Relaxed structures: P-3m1 La2O3(01-11) on Pbcn MgTe2O5(010)

3 cells of La2O3(01-11) on 2 of MgTe2O5(010), with [1-101] along [101]; the film is strained by +3.6% and +0.9% in the plane and −2.2% along its normal. The learned potential PET-MAD placed the film on the substrate, for up to three pairs of terminations. DFT then relaxed up to 6 Å on each side of the interface, with the rest of the substrate held and the rest of the film rigid, and the same atoms of each slab alone.

The interface (42 La, 16 Mg, 143 O and 32 Te atoms), relaxed in r2SCAN+rVV10:
233
Lattice="5.9394 7.2171 0 -5.9394 7.2171 0 0 0 53.76" pbc="T T F"
O 0.073 1.145 6.721
O -3.048 6.09 6.725
O 2.891 6.09 6.725
O 0.073 8.362 6.721
O 1.482 3.613 6.771
O 1.482 10.83 6.771
Mg -1.486 7.225 7.076
Mg 4.454 7.225 7.076
Te 0.037 2.694 7.738
Te -3.013 4.533 7.731
Te 2.926 4.533 7.731
Te 0.037 9.911 7.738
O -0.942 5.818 8.34
O -2.03 8.628 8.345
O 3.909 8.628 8.345
O -0.942 13.035 8.34
O 1.053 2.221 9.271
O -4.027 4.995 9.271
O 1.913 4.995 9.271
O 1.053 9.438 9.271
Te 0.027 6.255 9.884
Te -2.995 8.178 9.886
Te 2.944 8.178 9.886
Te 0.027 13.472 9.884
O -0.268 4.669 10.82
O -1.482 7.222 10.813
O 4.457 7.222 10.813
O -2.704 9.763 10.824
O 3.236 9.763 10.824
O -0.268 11.886 10.82
Mg 1.484 3.606 10.878
Mg 1.484 10.823 10.878
Mg -1.485 3.609 12.111
Mg -1.485 10.826 12.111
O 0.295 2.534 12.211
O -3.265 4.683 12.211
O 2.674 4.683 12.211
O -4.455 7.217 12.164
O 1.485 7.217 12.164
O 0.295 9.751 12.211
Te 0.034 0.96 13.154
Te -3.004 6.257 13.154
Te 2.935 6.257 13.154
Te 0.034 8.177 13.154
O -1.09 4.985 13.679
O -1.88 9.449 13.679
O 4.059 9.449 13.679
O -1.09 12.202 13.679
O 1.09 1.376 14.641
O -4.059 5.841 14.641
O 1.88 5.841 14.641
O 1.09 8.593 14.641
Te -0.035 4.569 15.166
Te -2.935 9.865 15.166
Te 3.004 9.865 15.166
Te -0.035 11.786 15.166
O -0.295 6.142 16.109
O -2.674 8.292 16.109
O 3.265 8.292 16.109
O -0.295 13.359 16.109
O -1.485 3.609 16.155
Mg -4.455 7.217 16.208
Mg 1.485 7.217 16.208
O -1.485 10.826 16.155
Mg -1.485 7.217 17.404
Mg 4.454 7.217 17.404
O 0.295 1.075 17.504
O 1.485 3.609 17.457
O -3.265 6.142 17.504
O 2.674 6.142 17.504
O 0.295 8.292 17.504
O 1.485 10.826 17.457
Te 0.034 2.648 18.447
Te -3.004 4.569 18.447
Te 2.935 4.569 18.447
Te 0.034 9.865 18.447
O -1.09 5.841 18.972
O -1.88 8.593 18.972
O 4.059 8.593 18.972
O -1.09 13.058 18.972
O 1.09 2.232 19.934
O -4.059 4.985 19.934
O 1.88 4.985 19.934
O 1.09 9.449 19.934
Te -0.035 6.257 20.459
Te -2.935 8.177 20.459
Te 3.004 8.177 20.459
Te -0.035 13.474 20.459
O -0.295 4.683 21.402
O -1.485 7.217 21.449
O 4.454 7.217 21.449
O -2.674 9.751 21.402
O 3.265 9.751 21.402
O -0.295 11.9 21.402
Mg 1.485 3.609 21.502
Mg 1.485 10.826 21.502
O 0.275 2.625 22.742
Mg -1.565 3.68 22.673
Mg -1.467 10.659 22.716
O -4.551 7.202 22.763
O 2.703 4.622 22.897
O -3.357 4.731 22.867
O 0.373 9.661 22.914
O 1.3 6.896 23.4
Te -0.094 1.059 23.658
Te 3.412 6.097 23.821
Te -3.07 6.341 23.783
Te 0.168 8.256 24.148
O -0.997 12.093 24.12
O -1.218 5.061 24.221
O -2.18 9.351 24.225
O -1.778 2.32 24.282
Te 0.488 4.942 24.996
O 0.954 1.412 25.15
O -3.917 5.929 25.455
O 1.305 8.838 25.549
O 2.837 5.861 25.607
Te -3.092 9.977 25.711
Te 0.179 11.589 25.773
Te -2.145 3.103 25.998
O -0.247 3.585 26.237
O 0.3 6.265 26.316
O -0.415 13.24 26.467
Mg 2.158 7.409 26.645
O -1.403 10.584 26.56
Mg -4.911 7.39 26.662
O -3.146 8.516 26.898
O 3.855 8.648 26.869
O 0.711 11.221 27.711
O -1.831 3.947 28.128
O 2.239 4.076 28.139
La 4.176 5.188 28.398
La 0.233 5.14 28.582
La -3.56 5.315 28.73
O 2.059 7.237 28.669
O -5.09 7.287 28.739
La 0.27 9.085 28.977
O -1.525 7.231 29.198
La -3.572 9.173 29.223
La 4.203 9.09 29.276
O -1.491 10.383 29.72
O 0.242 2.921 29.843
O 2.2 10.149 29.874
O 4.315 5.969 30.651
O 0.394 5.667 30.9
O -3.637 5.728 30.966
La -5.593 6.917 31.493
La -1.566 6.884 31.522
La 2.282 6.903 31.485
O 0.287 8.778 31.795
O -3.572 8.927 31.797
O 4.247 8.853 31.825
La -1.624 10.81 32.034
La 0.362 3.581 32.095
La 2.301 10.788 32.116
O -1.63 4.672 32.714
O 2.392 4.761 32.665
O 0.283 11.977 32.67
O -5.601 7.429 33.794
O -1.642 7.429 33.794
O 2.318 7.429 33.794
La -3.621 8.564 34.4
La 0.338 8.564 34.4
La 4.298 8.564 34.4
O 0.338 3.31 34.695
O -1.642 10.528 34.695
O 2.318 10.528 34.695
La -1.641 5.278 34.992
La 2.318 5.278 34.992
La 0.338 12.495 34.992
O -3.621 6.411 35.597
O 0.338 6.411 35.597
O 4.298 6.411 35.597
O -3.622 9.148 36.694
O 0.338 9.148 36.694
O 4.298 9.148 36.694
La 0.338 3.066 37.3
La -1.642 10.283 37.3
La 2.318 10.283 37.3
O -1.642 5.03 37.595
O 2.318 5.03 37.595
O 0.338 12.247 37.595
La -3.621 6.997 37.892
La 0.339 6.997 37.892
La 4.298 6.997 37.892
O 0.338 0.914 38.498
O -1.642 8.131 38.498
O 2.318 8.131 38.498
O 0.338 3.65 39.594
O -1.642 10.867 39.594
O 2.318 10.867 39.594
La -1.642 4.785 40.2
La 2.318 4.785 40.2
La 0.338 12.002 40.2
O -3.622 6.749 40.495
O 0.338 6.749 40.495
O 4.298 6.749 40.495
La 0.338 1.499 40.792
La -1.641 8.716 40.792
La 2.318 8.716 40.792
O -1.642 2.633 41.398
O -3.621 9.85 41.398
O 0.338 9.85 41.398
O -1.64 5.33 42.483
O 2.319 5.33 42.483
O 0.34 12.547 42.483
La -3.621 6.453 43.068
La 0.339 6.453 43.068
La 4.298 6.453 43.068
O 0.335 1.177 43.454
O -1.645 8.394 43.454
O 2.315 8.395 43.454
La -1.641 3.167 43.713
La 2.318 3.167 43.713
La 0.338 10.384 43.713
O 0.339 4.329 44.312
O -1.641 11.546 44.312
O 2.319 11.546 44.312
O -3.624 6.937 45.347
O 0.336 6.937 45.347
O 4.295 6.937 45.347
La 0.333 0.882 45.928
La -1.647 8.099 45.928
La 2.313 8.1 45.928
O -1.629 2.616 46.074
O -3.608 9.834 46.074
O 0.351 9.834 46.074
La -3.63 4.894 46.56
La 0.33 4.894 46.56
La -1.65 12.112 46.56
O -1.647 5.963 47.086
O 2.313 5.963 47.086
O 0.333 13.18 47.086

The strained slab of P-3m1 La2O3(01-11) alone (42 La and 63 O atoms), relaxed in r2SCAN+rVV10:
105
Lattice="5.9394 7.2171 0 -5.9394 7.2171 0 0 0 32" pbc="T T F"
O -1.645 4.023 6.47
O 2.314 4.023 6.47
O 0.334 11.24 6.47
La -3.624 5.082 7.033
La 0.336 5.082 7.033
La -1.644 12.299 7.033
O -5.614 7.357 7.502
O -1.654 7.357 7.502
O 2.306 7.357 7.502
La -3.625 9.089 7.628
La 0.334 9.089 7.628
La 4.294 9.089 7.628
O 0.334 3.031 8.225
O -1.646 10.249 8.225
O 2.314 10.249 8.225
O -3.628 5.672 9.275
O 0.332 5.672 9.275
O 4.292 5.672 9.275
La -5.607 6.831 9.876
La -1.648 6.831 9.876
La 2.312 6.831 9.876
O -3.625 8.822 10.126
O 0.334 8.822 10.126
O 4.294 8.822 10.126
La 0.333 3.538 10.508
La -1.647 10.755 10.508
La 2.313 10.755 10.508
O -1.647 4.658 11.116
O 2.313 4.658 11.116
O 0.333 11.875 11.116
O -5.605 7.38 12.2
O -1.646 7.38 12.2
O 2.314 7.38 12.2
La -3.625 8.516 12.806
La 0.334 8.516 12.806
La 4.294 8.516 12.806
O 0.334 3.262 13.102
O -1.646 10.479 13.102
O 2.314 10.479 13.102
La -1.645 5.23 13.399
La 2.314 5.23 13.399
La 0.335 12.447 13.399
O -3.625 6.363 14.004
O 0.334 6.363 14.004
O 4.294 6.363 14.004
O -3.626 9.1 15.101
O 0.334 9.1 15.101
O 4.294 9.1 15.101
La 0.334 3.018 15.707
La -1.645 10.235 15.707
La 2.314 10.235 15.707
O -1.646 4.982 16.002
O 2.314 4.982 16.002
O 0.334 12.199 16.002
La -3.625 6.949 16.299
La 0.335 6.949 16.299
La 4.294 6.949 16.299
O 0.334 0.865 16.904
O -1.645 8.083 16.904
O 2.314 8.083 16.904
O 0.334 3.602 18
O -1.646 10.819 18
O 2.314 10.819 18
La -1.645 4.737 18.607
La 2.314 4.737 18.607
La 0.334 11.954 18.607
O -3.626 6.701 18.902
O 0.334 6.701 18.902
O 4.294 6.701 18.902
La 0.335 1.451 19.199
La -1.645 8.668 19.199
La 2.314 8.668 19.199
O -1.645 2.585 19.804
O -3.625 9.802 19.804
O 0.334 9.802 19.804
O -1.644 5.282 20.889
O 2.316 5.282 20.889
O 0.336 12.499 20.889
La -3.625 6.405 21.475
La 0.335 6.405 21.475
La 4.294 6.405 21.475
O 0.331 1.129 21.861
O -1.649 8.346 21.861
O 2.311 8.346 21.861
La -1.645 3.119 22.12
La 2.314 3.119 22.12
La 0.334 10.336 22.12
O 0.335 4.281 22.719
O -1.645 11.498 22.719
O 2.315 11.498 22.719
O -3.628 6.889 23.754
O 0.332 6.889 23.754
O 4.291 6.889 23.754
La 0.329 0.834 24.335
La -1.65 8.051 24.335
La 2.309 8.051 24.335
O -1.633 2.568 24.48
O -3.612 9.785 24.48
O 0.347 9.786 24.48
La -3.634 4.846 24.967
La 0.326 4.846 24.967
La -1.654 12.063 24.967
O -1.651 5.915 25.493
O 2.309 5.915 25.493
O 0.329 13.132 25.493
